Relaxed structures: amorphous SiO2/HfO2 with an oxide layer of 75% La and 25% Ta

Each slab has the added oxide between SiO2 below and HfO2 above. Learned potentials melted, quenched and relaxed it. DFT then relaxed only its middle, for up to 12 steps.

A slab (Hf24La6O110Si24Ta2), relaxed in r2SCAN:
166
Lattice="10.5 0 0 0 10.5 0 0 0 30" pbc="T T F"
O 8.543 4.627 5.445
O 1.223 1.496 5.476
O 0.797 4.043 5.469
O 10.306 6.548 5.467
O 5.775 4.204 5.706
O 3.434 2.932 5.76
O 0.224 9.252 5.804
Si 10.056 5 5.949
Si 1.808 2.898 6.085
Si 1.114 0.074 6.257
Si 7.151 4.893 6.269
O 6.842 6.506 6.301
O 2.092 7.518 6.297
Si 0.482 7.724 6.349
O 2.669 10.062 6.31
O 4.549 8.046 6.607
Si 4.738 3.371 6.663
Si 3.081 8.616 6.945
Si 5.918 7.465 7.238
O 5.706 2.26 7.433
O 0.391 0.531 7.625
O 10.038 4.964 7.58
O 1.788 3.089 7.722
O 7.397 4.171 7.715
O 6.677 8.809 7.72
O 8.363 1.619 7.81
O 4.088 4.281 7.859
O 0.072 7.45 7.924
Si 7.131 2.637 8.2
Si 9.507 0.617 8.433
O 5.611 6.534 8.53
O 2.691 8.867 8.51
O 8.942 9.605 8.537
Si 2.647 4.184 8.595
O 1.87 5.605 8.584
Si 0.286 5.98 8.605
Si 7.537 9.067 9.065
O 6.92 2.466 9.8
O 6.797 10.328 9.802
O 9.976 1.24 9.857
Si 5.838 7.154 10.031
O 7.349 7.799 10.028
Si 3.028 8.4 10.047
O 2.68 3.624 10.106
O 10.415 6.098 10.173
O 4.646 8.264 10.27
O 2.448 6.965 10.541
Si 6.774 1.136 10.757
O 2.303 9.421 11.095
O 5.906 6.118 11.238
Si 1.095 6.412 11.272
Si 9.79 1.016 11.435
O 8.151 0.981 11.668
Si 2.608 3.925 11.698
O 5.583 1.278 11.793
O 10.262 9.974 11.845
O 4.057 4.602 12.044
O 1.454 5.03 12.017
Si 1.134 9.172 12.247
O 0.672 7.597 12.285
O 10.372 1.969 12.533
Si 5.122 5.696 12.576
O 2.611 2.662 12.664
La 4.921 2.599 13.524
O 4.511 6.857 13.502
O 5.946 4.881 13.714
O 1.734 9.631 13.661
O 6.455 9.401 13.816
La 8.172 0.133 14.019
La 4.37 9.221 14.116
La 1.272 1.488 14.362
O 3.833 0.98 14.824
O 6.932 2.058 14.782
O 8.425 4.249 14.943
O 9.899 0.733 15.42
O 3.506 4.691 15.393
Hf 5.109 5.88 15.414
O 9.607 6.744 15.674
Si 7.438 3.223 15.799
O 0.406 4.425 15.798
Si 9.457 5.111 15.838
O 3.9 7.61 15.943
O 6.657 7.222 16.076
O 6.102 4.102 16.302
O 2.265 2.286 16.477
Hf 2.173 4.231 16.717
La 1.221 7.972 16.711
O 9 8.973 16.721
O 5.097 9.822 16.665
Hf 3.67 0.832 16.879
O 2.157 10.092 17.016
O 8.224 2.626 17.063
Ta 8.231 7.384 17.148
O 8.606 5.259 17.257
Ta 4.98 8.118 17.546
La 9.195 0.69 17.637
O 5.011 6.104 17.616
O 1.872 6.021 17.792
Hf 5.441 4.207 18.35
O 3.409 3.862 18.413
O 5.76 2.237 18.462
O 6.797 8.285 18.54
O 9.309 6.962 18.747
O 3.614 8.6 18.655
O 0.589 8.742 18.838
O 3.448 0.968 18.888
O 0.463 1.097 19.025
O 0.425 4.122 19.075
Hf 9.031 4.871 19.302
Hf 1.984 10.125 19.333
O 7.124 4.395 19.381
Hf 2.365 5.257 19.63
O 7.633 0.533 19.71
Hf 6.868 2.382 20.228
O 8.948 2.915 20.341
O 3.903 6.428 20.265
Hf 0.456 2.514 20.417
Hf 6.992 9.319 20.437
Hf 3.771 2.221 20.456
O 5.122 3.659 20.52
Hf 10.302 7.642 20.463
O 2.192 3.547 20.765
O 2.343 8.779 20.828
O 1.343 6.282 20.926
Si 3.721 7.918 20.901
O 5.147 8.663 20.923
O 8.831 8.892 20.901
O 1.914 0.968 20.991
O 5.385 1.001 20.999
O 9.073 5.991 20.962
O 0.068 2.167 22.586
O 3.575 2.163 22.581
O 7.08 2.164 22.581
O 0.078 7.419 22.595
O 3.584 7.418 22.587
O 7.079 7.417 22.59
O 0.075 4.893 22.784
O 3.579 4.89 22.772
O 7.078 4.889 22.781
O 0.073 10.139 22.787
O 3.574 10.138 22.78
O 7.078 10.136 22.782
Hf 1.824 0.756 23.07
Hf 5.327 0.752 23.064
Hf 8.824 0.756 23.07
Hf 1.829 6.009 23.071
Hf 5.328 6.007 23.069
Hf 8.826 6.008 23.076
Hf 0.074 3.42 24.171
Hf 3.576 3.421 24.163
Hf 7.075 3.416 24.167
Hf 0.075 8.672 24.18
Hf 3.577 8.669 24.173
Hf 7.076 8.669 24.177
O 1.824 2.128 24.537
O 5.327 2.124 24.533
O 8.822 2.125 24.544
O 1.835 7.377 24.545
O 5.327 7.374 24.546
O 1.829 4.569 24.593
O 5.323 4.566 24.593
O 8.824 4.567 24.601
O 8.825 7.376 24.552
O 1.825 9.82 24.601
O 5.326 9.818 24.597
O 8.824 9.82 24.605

A slab (Hf24La6O110Si24Ta2), relaxed in r2SCAN:
166
Lattice="10.5 0 0 0 10.5 0 0 0 30" pbc="T T F"
O 4.267 8.167 5.497
O 4.216 2.88 5.626
O 5.078 5.465 5.551
O 3.462 0.288 5.74
O 9.48 2.924 5.937
O 1.594 2.156 6.019
O 6.843 3.628 5.99
O 1.657 8.867 6.136
Si 5.203 6.975 6.176
Si 3.259 9.254 6.247
Si 3.172 1.799 6.296
Si 5.261 3.991 6.251
O 6.788 7.422 6.279
O 10.28 0.239 6.373
O 8.656 5.58 6.46
O 9.494 8.159 6.508
Si 0.085 1.847 6.569
Si 8.335 3.964 6.564
Si 8.275 7.118 6.941
Si 0.212 9.227 6.86
O 4.516 6.729 7.616
O 3.715 9.208 7.818
O 3.427 1.845 7.907
O 4.916 3.97 7.863
O 8.313 3.641 8.145
O 0.013 2.103 8.17
O 0.502 9.185 8.478
O 8.092 7.309 8.561
Si 3.869 7.798 8.616
Si 4.4 2.756 8.836
Si 9.313 2.744 9.038
O 2.362 7.375 9.044
O 5.733 1.923 9.231
O 8.361 1.532 9.531
Si 1.077 8.176 9.587
O 10.395 7.133 9.95
O 4.805 7.923 9.947
Si 8.781 7.297 10.051
Si 6.912 1.529 10.236
O 3.579 3.166 10.151
O 9.907 3.43 10.34
O 6.656 0.034 10.688
O 8.463 8.683 10.807
O 1.524 9.148 10.789
O 8.229 6.114 11.019
O 0.262 0.966 11.384
Si 5.055 7.706 11.532
O 6.964 2.478 11.558
Si 0.022 2.574 11.57
Si 2.97 3.682 11.559
O 3.146 5.234 11.737
Si 7.48 9.596 11.717
O 1.415 3.275 11.796
O 5.78 6.264 11.882
Si 1.293 10.296 11.862
O 6.163 8.736 12.216
O 2.697 0.473 12.309
Si 7.324 6.007 12.364
O 3.803 7.954 12.479
O 9.393 2.702 12.745
O 3.597 2.867 12.86
Si 7.75 2.966 12.875
O 8.202 10.318 12.927
O 7.379 4.528 13.015
O 0.657 9.548 13.177
Si 2.794 1.598 13.538
O 7.814 6.959 13.583
La 3.478 5.933 13.824
O 0.28 7.112 14.082
O 1.326 1.63 14.252
O 7.472 2.291 14.308
La 4.739 9.379 14.316
Si 1.032 8.542 14.389
La 9.451 0.84 14.604
O 3.763 0.964 14.667
O 5.371 7.096 14.699
O 2.562 8.081 14.744
O 2.199 4.306 15.072
O 9.393 4.916 15.351
Si 10.133 6.32 15.364
Ta 7.134 7.381 15.376
O 6.824 9.168 15.498
O 0.711 9.36 15.764
O 9.053 7.35 16.032
La 7.63 3.712 16.283
La 2.19 0.941 16.54
O 0.908 6.297 16.465
O 9.389 2.175 16.631
O 3.512 6.13 16.635
O 6.674 6.089 16.78
O 3.579 9.5 16.85
Ta 2.397 4.495 16.863
Hf 2.298 7.917 16.945
O 3.473 2.908 16.991
O 0.92 3.989 18.012
Hf 5.086 6.112 18.21
O 5.912 4.08 18.251
La 9.724 6.191 18.378
O 5.823 8.04 18.442
O 0.865 8.278 18.386
O 0.605 0.747 18.476
O 8.559 4.12 18.508
O 5.713 0.911 18.57
O 3.228 0.904 18.728
Hf 9.802 2.452 18.719
O 3.362 7.655 18.68
O 8.557 8.128 18.716
O 8.569 0.773 18.771
O 3.445 4.663 18.757
Hf 4.548 2.624 18.927
Hf 4.583 9.646 18.888
Hf 9.831 9.659 19.134
O 6.018 6.042 20.001
O 0.81 6.088 20.011
Hf 7.227 4.322 20.13
Hf 7.141 7.872 20.137
Hf 1.856 0.9 20.214
Hf 7.113 0.887 20.188
O 0.767 2.667 20.212
Hf 2.007 4.465 20.212
Hf 1.998 7.799 20.224
O 5.997 2.667 20.409
O 6.009 9.63 20.383
O 3.302 9.576 20.543
O 8.55 2.608 20.574
O 3.293 2.669 20.594
O 8.446 6.085 20.577
O 0.742 9.64 20.553
O 8.515 9.64 20.71
O 3.171 6.15 20.785
O 2.107 0.879 22.298
O 7.357 0.876 22.299
O 2.107 4.377 22.3
O 7.355 4.378 22.3
O 2.107 7.878 22.298
O 7.357 7.874 22.298
O 4.635 0.878 22.5
O 9.887 0.875 22.498
O 4.635 4.381 22.499
O 9.885 4.372 22.5
O 4.636 7.878 22.497
O 9.886 7.875 22.496
Hf 3.525 2.629 22.783
Hf 8.774 2.624 22.784
Hf 3.524 6.13 22.784
Hf 8.775 6.125 22.783
Hf 3.525 9.627 22.783
Hf 8.775 9.626 22.783
Hf 0.863 0.873 23.886
Hf 6.11 0.876 23.886
Hf 0.861 4.373 23.886
Hf 6.11 4.378 23.887
Hf 0.86 7.874 23.885
Hf 6.112 7.876 23.885
O 2.158 2.625 24.256
O 4.965 2.63 24.311
O 7.405 2.626 24.255
O 10.217 2.623 24.311
O 2.159 6.128 24.257
O 4.967 6.13 24.31
O 7.409 6.129 24.258
O 10.218 6.124 24.308
O 2.158 9.626 24.256
O 4.966 9.627 24.31
O 7.407 9.629 24.255
O 10.217 9.624 24.31

A slab (Hf24La6O110Si24Ta2), relaxed in r2SCAN:
166
Lattice="10.5 0 0 0 10.5 0 0 0 30" pbc="T T F"
O 6.141 0.869 5.427
O 4.824 8.987 5.548
O 5.346 5.989 5.605
O 8.602 1.873 5.713
O 6.362 3.542 5.653
O 3.577 0.885 6.047
Si 7.016 2.098 6.053
Si 4.957 0.007 6.155
O 0.947 1.643 6.188
O 10.083 3.88 6.176
O 9.335 6.486 6.237
Si 5.143 7.518 6.215
O 1.465 5.712 6.281
Si 9.977 2.309 6.522
Si 5.979 4.816 6.583
Si 10.425 5.354 6.733
O 6.708 7.78 6.695
O 1.809 9.721 6.839
Si 2.174 0.802 6.867
Si 7.979 6.825 7.113
O 3.753 7.246 7.078
O 7.331 5.355 7.302
Si 2.366 6.455 7.432
O 6.782 2.084 7.666
O 5.356 10.391 7.752
O 5.014 4.557 7.864
O 1.222 7.476 7.977
O 9.706 1.882 8.069
Si 1.21 9.049 8.187
O 10.347 5.186 8.348
O 8.545 7.534 8.433
Si 6.513 0.741 8.523
O 2.41 1.189 8.464
O 10.334 9.829 8.462
O 7.905 10.429 8.542
O 2.702 5.34 8.559
Si 9.359 0.531 8.903
Si 4.13 4.897 9.18
O 2.1 9.398 9.525
O 5.994 1.356 9.93
Si 10.244 5.038 9.903
Si 2.371 0.469 9.964
Si 8.517 7.351 10.023
O 4.331 3.501 10.08
O 4.484 6.144 10.127
O 8.763 5.707 10.308
O 9.388 0.972 10.443
O 10.226 3.513 10.408
O 9.846 8.055 10.602
O 0.846 5.894 10.73
O 7.197 7.979 10.674
O 1.368 1.396 10.824
Si 5.56 2.683 10.834
O 3.53 0.102 11.069
Si 10.405 2.026 11.157
O 6.758 3.593 11.357
La 3.617 7.697 11.51
Si 0.263 7.176 11.635
O 5.687 9.721 11.975
O 4.972 1.92 12.203
O 1.459 8.041 12.174
Si 6.773 8.478 12.195
Si 4.588 0.367 12.311
La 8.632 4.234 12.508
O 9.964 2.373 12.632
O 9.788 6.475 12.725
O 5.78 7.287 12.69
O 8.017 8.817 13.093
O 3.205 6.81 13.73
O 4.005 0.015 13.807
O 0.52 4.877 14.536
O 7.701 5 14.529
La 5.372 5.895 14.459
La 9.152 7.601 14.66
O 3.403 4.603 14.86
Ta 2.027 5.913 14.921
Si 3.958 10.05 15.4
O 7.115 7.759 15.541
O 4.684 8.619 15.649
O 1.198 7.604 15.652
O 10.082 9.616 15.753
O 2.37 9.964 15.81
O 5.848 3.749 15.884
O 1.478 2.42 16.233
O 8.905 2.713 16.179
Ta 7.641 4.094 16.261
Si 1.044 9.115 16.255
O 4.71 0.615 16.359
La 3.707 2.858 16.369
Hf 0.253 3.835 16.354
Si 5.949 8.065 16.572
O 9.012 5.428 16.74
O 1.806 5.27 16.776
O 5.429 6.524 16.893
La 8.986 0.275 17.617
O 6.401 9.128 17.738
O 0.868 9.308 17.893
O 7.205 4.232 18.216
O 7.01 1.424 18.396
O 0.14 4.126 18.402
O 3.767 4.299 18.401
O 3.599 9.592 18.537
Hf 5.295 0.287 18.618
O 0.246 1.39 18.579
O 3.603 1.637 18.555
O 0.18 6.714 18.636
O 7.239 6.719 18.741
O 3.594 6.794 18.701
Hf 1.945 5.545 18.842
Hf 5.381 5.651 18.816
Hf 1.977 0.318 18.915
Hf 8.95 5.569 18.851
O 8.908 9.236 19.477
Hf 0.095 2.815 20.048
Hf 7.19 2.79 19.979
Hf 0.154 8.179 20.009
Hf 7.203 8.231 20.034
Hf 3.729 3.017 20.076
Hf 3.65 8.25 20.071
O 1.925 4.085 20.223
O 5.527 4.106 20.202
O 8.867 4.095 20.204
O 5.537 9.41 20.153
O 1.8 9.409 20.333
O 5.384 1.571 20.436
O 1.931 1.596 20.531
O 8.882 1.624 20.508
O 1.886 6.88 20.514
O 5.385 6.884 20.486
O 8.974 6.906 20.551
O 0.163 2.763 22.164
O 3.656 2.765 22.162
O 7.164 2.762 22.161
O 0.161 8.012 22.159
O 3.656 8.015 22.159
O 7.164 8.013 22.156
O 7.166 5.486 22.348
O 0.166 0.236 22.354
O 3.664 0.24 22.353
O 7.165 0.238 22.355
O 0.167 5.485 22.355
O 3.664 5.489 22.354
Hf 1.914 1.357 22.646
Hf 5.416 1.355 22.645
Hf 8.916 1.354 22.646
Hf 1.914 6.606 22.645
Hf 5.416 6.604 22.64
Hf 8.917 6.603 22.642
Hf 0.166 4.019 23.748
Hf 3.664 4.022 23.745
Hf 7.167 4.021 23.741
Hf 0.164 9.268 23.744
Hf 3.664 9.271 23.743
Hf 7.165 9.267 23.742
O 1.914 2.729 24.118
O 5.414 2.73 24.113
O 8.915 2.727 24.117
O 1.912 7.979 24.114
O 5.415 7.978 24.108
O 8.914 7.976 24.111
O 1.917 5.172 24.175
O 5.418 5.17 24.169
O 8.914 5.17 24.171
O 1.916 10.421 24.173
O 5.415 10.419 24.172
O 8.916 10.417 24.173

A slab (Hf24La6O110Si24Ta2), relaxed in r2SCAN:
166
Lattice="10.5 0 0 0 10.5 0 0 0 30" pbc="T T F"
O 1.266 4.502 5.484
O 0.423 7.21 5.592
O 9.204 5.132 5.661
O 2.024 1.841 5.809
O 6.231 4.824 5.849
O 7.524 7.031 5.917
O 1.295 9.807 5.877
Si 0.225 5.643 6.048
O 9.134 9.117 6.032
O 6.347 9.361 5.998
O 3.734 3.728 6.193
Si 2.143 3.384 6.313
Si 7.704 5.474 6.255
Si 0.193 8.676 6.317
O 3.873 10.435 6.401
Si 2.305 0.413 6.543
Si 7.675 8.526 6.479
Si 4.957 4.532 6.877
Si 5.14 9.681 7.074
O 4.251 5.845 7.516
O 0.579 5.734 7.642
O 7.866 5.01 7.804
O 4.654 8.32 7.813
O 1.551 3.405 7.855
O 0.396 8.59 7.909
O 2.048 0.667 8.126
O 5.615 3.677 8.094
O 7.579 8.41 8.104
O 5.914 10.472 8.275
O 7.849 2.363 8.543
Si 7.139 3.821 8.623
Si 4.088 7.032 8.603
Si 1.022 4.642 8.767
O 2.556 7.418 8.953
O 10.261 1.26 9.101
Si 7.001 9.549 9.099
Si 1.189 8.236 9.257
Si 1.216 0.676 9.493
Si 8.764 1.526 9.638
O 10.095 4.467 9.555
O 8.091 0.06 9.703
O 2.234 4.936 9.784
O 8.31 6.728 9.903
O 4.879 6.793 9.935
O 1.248 9.642 10.046
O 7.469 4.31 10.146
Si 8.822 5.215 10.261
O 0.503 7.22 10.436
O 6.576 8.715 10.427
O 1.867 1.562 10.643
O 8.875 2.187 11.114
Si 7.488 7.494 11.082
O 4.404 0.991 11.441
Si 2.653 4.793 11.36
O 3.325 3.384 11.606
Si 4.861 6.872 11.566
Si 3.087 1.801 11.705
O 9.338 5.51 11.789
O 6.441 6.393 11.763
O 3.746 5.803 11.931
Si 0.249 6.421 11.859
O 1.296 5.189 12.166
O 8.286 8.083 12.298
O 4.655 8.157 12.458
Si 8.857 1.855 12.738
La 5.76 10.201 12.676
O 8.038 0.472 12.865
O 2.545 1.613 13.223
O 0.278 7.278 13.202
O 10.383 1.394 13.254
O 8.414 3.078 13.673
La 9.539 9.326 13.782
La 7.521 5.428 13.867
O 1.365 9.897 14.041
Si 1.303 1.003 14.051
O 5.072 5.061 14.521
O 5.815 0.617 14.703
O 2.803 7.142 14.67
O 6.504 7.29 14.734
Hf 0.987 6.169 14.936
O 9.556 5.39 14.97
Ta 4.678 6.817 15.09
O 1.592 4.398 15.472
O 1.198 1.539 15.56
La 10.048 3.233 15.804
O 4.546 8.854 15.91
O 10.043 9.447 16.004
La 2.094 9.229 16.334
La 3.692 3.719 16.45
Ta 5.561 10.361 16.373
O 7.558 10.091 16.478
O 4.066 1.036 16.644
O 0.786 7.087 16.621
O 4.356 6.17 16.78
Si 8.946 9.631 17.162
O 9.965 2.912 18.056
O 5.163 3.002 18.105
O 8.776 8.327 18.121
O 9.62 0.129 18.291
O 5.657 0.077 18.376
O 2.372 2.585 18.389
O 2.498 5.25 18.424
O 2.583 7.859 18.379
O 2.265 0.026 18.469
O 9.425 5.63 18.495
O 5.96 7.897 18.495
O 6.059 5.416 18.631
Hf 0.836 6.526 18.639
Hf 4.073 1.369 18.807
Hf 4.294 6.641 18.848
Hf 0.675 1.473 18.88
Hf 7.633 6.686 18.95
O 7.694 2.939 19.799
Hf 5.946 3.852 19.92
Hf 9.361 3.993 19.9
O 0.527 8.109 19.853
Hf 2.444 3.957 20.047
Hf 2.402 9.164 20.018
Hf 5.947 9.3 20.014
Hf 9.271 9.38 20.055
O 4.141 2.749 20.347
O 0.628 2.81 20.336
O 4.175 8.091 20.295
O 4.103 0.074 20.442
O 4.13 5.329 20.431
O 0.762 5.358 20.384
O 7.697 8.026 20.405
O 7.64 0.029 20.459
O 0.585 0.101 20.471
O 7.757 5.359 20.503
O 2.406 4.184 22.118
O 5.91 4.176 22.121
O 9.406 4.18 22.118
O 2.401 9.431 22.118
O 5.907 9.427 22.123
O 9.398 9.43 22.121
O 2.406 1.455 22.319
O 5.907 1.452 22.326
O 9.404 1.455 22.322
O 2.404 6.707 22.303
O 5.903 6.701 22.311
O 9.401 6.704 22.308
Hf 0.653 0.341 22.607
Hf 4.154 0.341 22.613
Hf 7.655 0.338 22.614
Hf 0.653 5.59 22.596
Hf 4.152 5.588 22.601
Hf 7.653 5.585 22.601
Hf 2.406 2.926 23.704
Hf 5.908 2.923 23.708
Hf 9.408 2.926 23.706
Hf 2.402 8.171 23.697
Hf 5.904 8.168 23.701
Hf 9.402 8.169 23.7
O 0.657 1.774 24.135
O 4.155 1.774 24.14
O 7.657 1.772 24.142
O 0.655 4.215 24.069
O 4.153 4.214 24.073
O 7.658 4.213 24.076
O 0.654 7.019 24.123
O 4.151 7.019 24.127
O 7.653 7.017 24.128
O 0.649 9.46 24.072
O 4.149 9.459 24.076
O 7.652 9.457 24.081

A slab (Hf24La6O110Si24Ta2), relaxed in r2SCAN:
166
Lattice="10.5 0 0 0 10.5 0 0 0 30" pbc="T T F"
O 4.432 2.27 5.368
O 1.666 3.479 5.484
O 6.175 0.134 5.653
O 9.395 3.806 5.712
O 7.003 2.709 5.785
O 8.606 9.774 6.037
Si 5.783 1.675 6.095
Si 3.135 2.977 6.101
O 7.207 5.324 6.328
O 6.801 7.912 6.309
Si 0.353 3.848 6.436
Si 7.929 3.869 6.438
O 0.163 8.031 6.359
Si 7.053 9.508 6.479
O 0.58 0.2 6.593
O 3.737 4.37 6.666
O 2.503 6.864 6.812
Si 10.016 9.482 6.776
O 2.725 1.775 7.106
O 0.433 5.36 7.053
Si 6.63 6.561 7.215
Si 0.928 6.899 7.266
Si 3.577 5.791 7.412
O 5.041 6.431 7.503
Si 1.262 1.297 7.596
O 0.365 2.667 7.583
O 5.627 1.62 7.729
O 8.175 3.65 8.025
O 6.676 9.743 8.052
O 9.646 9.429 8.344
O 7.392 6.573 8.659
Si 6.426 0.661 8.787
O 2.892 5.455 8.843
O 0.65 7.372 8.821
O 1.536 0.612 9.024
O 7.923 1.244 9.049
Si 7.846 2.822 9.376
Si 10.259 8.53 9.539
O 3.719 2.118 9.913
O 6.356 3.076 10.066
O 5.685 0.568 10.2
Si 7.799 6.745 10.233
Si 2.447 1.164 10.272
O 9.007 7.819 10.333
O 9.052 3.049 10.41
Si 3.032 5.946 10.385
Si 5.181 2.062 10.704
O 4.6 6.061 10.736
O 0.317 9.43 10.729
O 2.442 7.459 10.752
O 8.305 5.404 11.006
O 3.018 10.292 10.971
O 2.369 4.768 11.235
O 6.697 7.448 11.182
O 1.594 2.104 11.326
Si 9.06 4.103 11.621
Si 2.935 8.775 11.598
Si 5.302 6.97 11.89
Si 1.574 3.632 12.059
O 0.073 4.259 12.098
O 4.423 8.344 12.113
O 4.923 2.202 12.263
La 9.318 9.638 12.377
O 7.724 0.758 12.584
O 8.261 3.42 12.89
O 2.014 9.095 12.907
O 5.505 6.112 13.21
Si 8.348 1.869 13.547
O 2.188 3.354 13.496
La 3.323 1.452 13.718
O 9.795 1.181 13.949
O 8.482 6.245 14.018
O 10.371 8.097 14.001
La 6.801 4.983 14.61
Ta 1.751 8.582 14.751
O 7.682 2.247 15.009
Si 9.412 7.145 14.952
O 2.58 7.081 15.241
O 3.131 9.835 15.222
O 4.811 1.399 15.514
O 8.468 8.168 15.821
O 10.342 6.244 15.909
O 6.002 6.98 16.058
O 0.675 9.341 16.15
O 2.239 1.814 16.251
La 9.754 1.109 16.386
O 7.128 10.37 16.504
Hf 6.417 1.812 16.59
Ta 6.859 8.485 16.844
Hf 3.739 0.235 16.948
O 6.375 3.871 16.951
La 3.891 6.28 17.037
O 0.106 3.265 17.101
Si 1.73 2.986 17.233
O 2.233 4.532 17.202
Hf 0.158 5.451 17.689
O 4.933 9.045 17.653
O 5.012 1.367 18.118
O 7.962 2.018 18.113
Hf 0.645 8.863 18.136
O 2.231 10.335 18.154
O 1.95 7.094 18.296
O 9.876 10.376 18.332
O 8.761 5.089 18.431
O 9.905 7.298 18.425
O 7.421 8.031 18.527
O 1.996 2.402 18.764
Hf 7.24 3.787 18.831
O 5.09 6.648 18.974
O 5.269 3.672 19.537
O 0.691 5.081 19.688
Hf 5.287 8.657 19.802
Hf 8.512 6.712 19.948
O 6.424 10.33 19.956
Hf 2.084 0.446 20.135
La 8.596 0.581 20.127
O 1.237 9.16 20.107
Hf 5.224 1.522 20.169
O 3.926 10.276 20.24
Hf 1.761 6.844 20.337
Hf 1.734 3.554 20.398
O 7.18 5.188 20.355
O 3.089 5.083 20.513
Hf 5.106 5.446 20.519
O 7.058 2.306 20.734
O 0.298 2.126 20.809
O 3.342 2.216 20.886
O 10.31 7.249 20.92
O 3.642 7.626 20.854
O 6.865 7.7 20.873
O 1.74 0.95 22.489
O 8.747 0.95 22.49
O 5.241 0.954 22.489
O 1.738 6.2 22.491
O 5.237 6.202 22.488
O 8.747 6.201 22.49
O 1.739 3.478 22.686
O 5.236 3.481 22.683
O 8.737 3.478 22.688
O 1.736 8.728 22.689
O 5.235 8.73 22.686
O 8.733 8.727 22.688
Hf 3.487 2.366 22.973
Hf 6.986 2.368 22.974
Hf 10.488 2.365 22.973
Hf 3.485 7.617 22.975
Hf 6.984 7.617 22.976
Hf 10.485 7.615 22.976
Hf 1.739 4.952 24.075
Hf 5.236 4.952 24.073
Hf 8.74 4.952 24.074
Hf 1.737 10.202 24.075
Hf 5.236 10.203 24.075
Hf 8.737 10.201 24.075
O 3.486 0.997 24.446
O 6.988 0.997 24.444
O 10.488 0.995 24.448
O 3.486 6.248 24.448
O 6.988 6.246 24.445
O 10.489 6.246 24.45
O 3.489 3.806 24.499
O 6.985 3.807 24.499
O 10.488 3.805 24.497
O 3.487 9.057 24.5
O 6.982 9.056 24.502
O 10.484 9.055 24.5
